Relaxed structures from a DFT study of a free-standing (112) film of 8 cation layers cut from tetragonal (P42/nmc) HfO2; indexed on a 3.6 × 3.6 × 5.2 Å cell, with 3 HCl taken up on each face per 36 Å² cell

They can include metastable forms, forms that only their symmetry keeps from distorting, and reference structures, such as a clean host or a free molecule. Many lattices were held, and may come from another functional. Learned potentials proposed many of the starting structures, and made any amorphous part.

A film (6 Cl, 6 H, 16 Hf and 32 O atoms), relaxed in r2SCAN+rVV10:
60
Lattice="5.0421 0 0 0 7.2123 0 0 0 33" pbc="T T F"
Cl 0.574 5.354 6.999
H 4.864 6.37 7.378
H 4.065 4.215 7.841
Cl 3.403 0.545 7.868
H 3.356 2.792 7.952
O 3.308 3.728 8.24
Cl 1.045 2.141 9.344
O 3.973 5.722 10.058
Hf 2.807 0.257 10.285
Hf 2.755 4.092 10.322
O 1.539 5.838 10.254
O 3.556 2.208 10.631
Hf 0.197 5.775 11.739
O 1.319 3.778 11.803
O 3.942 0.145 12.027
O 1.402 0.605 11.955
Hf 4.996 2.176 12.075
O 3.846 4.246 12.154
O 3.624 2.121 13.587
O 1.083 5.679 13.595
Hf 2.467 0.421 13.809
Hf 2.476 4.045 13.805
O 1.128 2.373 13.941
O 3.492 5.921 14.179
O 1.19 0.295 15.429
O 3.758 3.833 15.433
Hf 5 5.858 15.545
O 3.725 0.655 15.736
Hf 5.027 2.233 15.661
O 1.253 4.227 15.728
O 1.273 2.117 17.27
Hf 2.541 4.11 17.337
O 3.843 5.688 17.262
Hf 2.568 0.486 17.453
O 3.81 2.511 17.565
O 1.336 6.049 17.569
O 4.076 0.423 18.818
O 1.398 3.972 19.057
Hf 0.05 2.298 19.193
Hf 0.059 5.922 19.189
O 1.444 0.665 19.402
O 3.944 4.223 19.411
O 3.722 2.098 20.844
Hf 2.571 4.168 20.923
O 1.124 5.74 21.043
O 3.626 6.2 20.971
O 1.207 2.566 21.195
Hf 2.329 0.568 21.259
O 4.012 4.136 22.367
O 0.987 0.506 22.744
Hf 4.813 2.252 22.676
Hf 4.761 6.088 22.713
O 3.595 0.623 22.94
Cl 1.48 4.204 23.654
O 4.261 2.616 24.758
H 4.215 3.552 25.046
Cl 4.165 5.801 25.13
H 3.504 2.13 25.158
H 2.704 7.19 25.621
Cl 1.952 0.993 26.001

A film (6 Cl, 6 H, 16 Hf and 32 O atoms), relaxed in r2SCAN+rVV10:
60
Lattice="5.0421 0 0 0 7.2123 0 0 0 31.1" pbc="T T F"
Cl 1.674 0.222 6.982
Cl 3.859 3 7.075
H 0.5 4.009 7.117
H 1.357 5.386 7.136
O 1.35 4.439 7.417
H 0.379 2.189 8.228
Cl 4.045 5.9 8.444
O 0.993 2.192 9.006
Hf 2.409 3.934 9.214
Hf 2.35 0.453 9.344
O 3.394 2.19 9.713
O 1.574 5.813 9.726
O 3.722 0.102 10.953
Hf 4.924 2.224 11.022
O 1.243 3.74 10.976
O 1.211 0.647 11.143
O 3.74 4.263 11.051
Hf 0.058 5.803 11.087
O 3.752 2.11 12.665
O 1.303 5.712 12.676
Hf 2.53 0.413 12.842
Hf 2.52 4.016 12.818
O 1.285 2.357 13.08
O 3.795 5.954 13.057
O 1.245 0.265 14.487
O 3.78 3.875 14.483
Hf 0 2.257 14.664
Hf 0.005 5.851 14.678
O 3.753 0.634 14.776
O 1.272 4.237 14.792
O 1.245 2.112 16.307
O 3.806 5.715 16.324
Hf 2.512 0.497 16.421
Hf 2.516 4.091 16.436
O 3.778 2.473 16.617
O 1.272 6.083 16.613
O 3.761 0.394 18.044
O 1.229 3.993 18.019
Hf 5.038 2.332 18.282
Hf 5.028 5.935 18.257
O 1.212 0.637 18.423
O 3.804 4.24 18.433
Hf 2.458 0.546 20.012
O 3.819 2.086 20.048
O 1.304 5.702 19.957
O 1.274 2.609 20.125
Hf 2.634 4.126 20.077
O 3.835 6.247 20.147
O 0.942 0.536 21.373
O 4.164 4.158 21.387
Hf 0.166 5.897 21.756
Hf 0.108 2.416 21.886
O 1.522 4.158 22.094
Cl 3.512 0.45 22.654
H 2.136 4.162 22.873
O 1.168 1.912 23.681
H 1.16 0.965 23.963
H 2.017 2.341 23.982
Cl 3.701 3.349 24.025
Cl 0.84 6.13 24.118

A film (6 Cl, 6 H, 16 Hf and 32 O atoms), relaxed in r2SCAN+rVV10:
60
Lattice="5.0421 0 0 0 7.2123 0 0 0 31.6" pbc="T T F"
Cl 2.077 3.958 6.98
Cl 3.907 0.838 7.178
H 1.613 6.012 7.192
H 0.486 7.158 7.375
O 1.419 6.883 7.601
H 0.447 1.968 8.278
Cl 4.562 4.802 8.658
O 1.053 2.007 9.052
Hf 2.529 0.381 9.316
Hf 2.344 3.822 9.413
O 3.456 2.199 9.666
O 1.91 5.755 9.999
O 4.292 0.017 10.378
Hf 4.956 2.014 10.988
Hf 0.057 5.56 11.116
O 1.225 3.628 11.2
O 1.671 0.832 11.273
O 3.773 3.988 11.303
O 4.217 1.512 12.776
O 1.252 5.791 12.76
O 3.781 6.008 12.901
Hf 2.528 4.126 12.965
Hf 2.457 0.412 13.106
O 1.736 2.351 13.587
O 4.29 3.833 14.094
Hf 5.004 5.764 14.608
Hf 5.003 2.047 14.723
O 1.216 0.225 14.825
O 1.788 4.708 14.923
O 3.737 0.372 14.982
O 1.216 2.362 16.363
O 4.309 5.238 16.422
O 3.737 2.509 16.524
Hf 2.48 0.688 16.623
Hf 2.484 4.183 16.736
O 1.767 6.113 17.25
O 4.249 0.384 17.764
Hf 4.976 2.326 18.244
O 1.262 3.936 18.437
Hf 0.01 5.823 18.379
O 1.686 1.212 18.568
O 3.776 4.166 18.593
O 4.18 1.923 20.071
O 1.235 5.937 20.054
Hf 2.576 4.385 20.236
O 3.736 6.318 20.158
Hf 2.442 0.733 20.353
O 1.746 2.722 20.948
O 4.371 4.19 21.416
O 0.927 0.536 21.652
Hf 4.85 6.14 21.936
Hf 0.031 2.36 22.053
O 3.572 0.755 22.296
Cl 1.969 5.111 22.717
H 2.947 0.84 23.057
O 3.994 3.129 23.813
H 4.04 4.093 24.042
Cl 1.368 1.8 24.148
Cl 4.51 6.025 24.378
H 4.233 2.651 24.62

A film (6 Cl, 6 H, 16 Hf and 32 O atoms), relaxed in r2SCAN+rVV10:
60
Lattice="5.0421 0 0 0 7.2123 0 0 0 31.4" pbc="T T F"
Cl 2.084 3.965 7.01
Cl 3.912 0.843 7.206
H 1.617 6.019 7.223
H 0.491 7.165 7.406
O 1.422 6.888 7.635
H 0.452 1.974 8.308
Cl 4.568 4.807 8.688
O 1.058 2.013 9.081
Hf 2.534 0.386 9.347
Hf 2.349 3.827 9.443
O 3.462 2.204 9.694
O 1.916 5.76 10.031
O 4.298 0.022 10.407
Hf 4.961 2.019 11.018
Hf 0.061 5.565 11.146
O 1.231 3.633 11.231
O 1.677 0.839 11.303
O 3.778 3.991 11.332
O 4.223 1.516 12.805
O 1.257 5.797 12.79
O 3.786 6.012 12.928
Hf 2.533 4.131 12.995
Hf 2.462 0.416 13.136
O 1.743 2.355 13.62
O 4.297 3.837 14.12
Hf 5.008 5.768 14.636
Hf 5.007 2.05 14.752
O 1.22 0.23 14.856
O 3.741 0.373 15.009
O 1.795 4.715 14.952
O 1.22 2.369 16.394
O 3.741 2.511 16.546
O 4.316 5.239 16.451
Hf 2.486 0.691 16.651
Hf 2.488 4.185 16.765
O 1.776 6.116 17.281
O 4.265 0.387 17.781
Hf 4.983 2.325 18.267
Hf 0.012 5.822 18.407
O 1.265 3.942 18.473
O 1.703 1.226 18.598
O 3.779 4.156 18.613
O 4.198 1.901 20.1
O 1.254 5.962 20.073
O 3.75 6.321 20.169
Hf 2.581 4.389 20.255
Hf 2.439 0.723 20.386
O 1.775 2.721 20.995
O 4.434 4.193 21.371
O 0.939 0.538 21.709
Hf 4.869 6.126 21.956
Hf 0.012 2.355 22.057
O 3.579 0.728 22.321
Cl 2.045 5.149 22.715
H 2.974 0.765 23.095
O 3.941 3.064 23.768
H 3.008 2.789 23.995
Cl 1.389 1.901 24.198
H 4.136 3.934 24.179
Cl 4.602 5.99 24.39
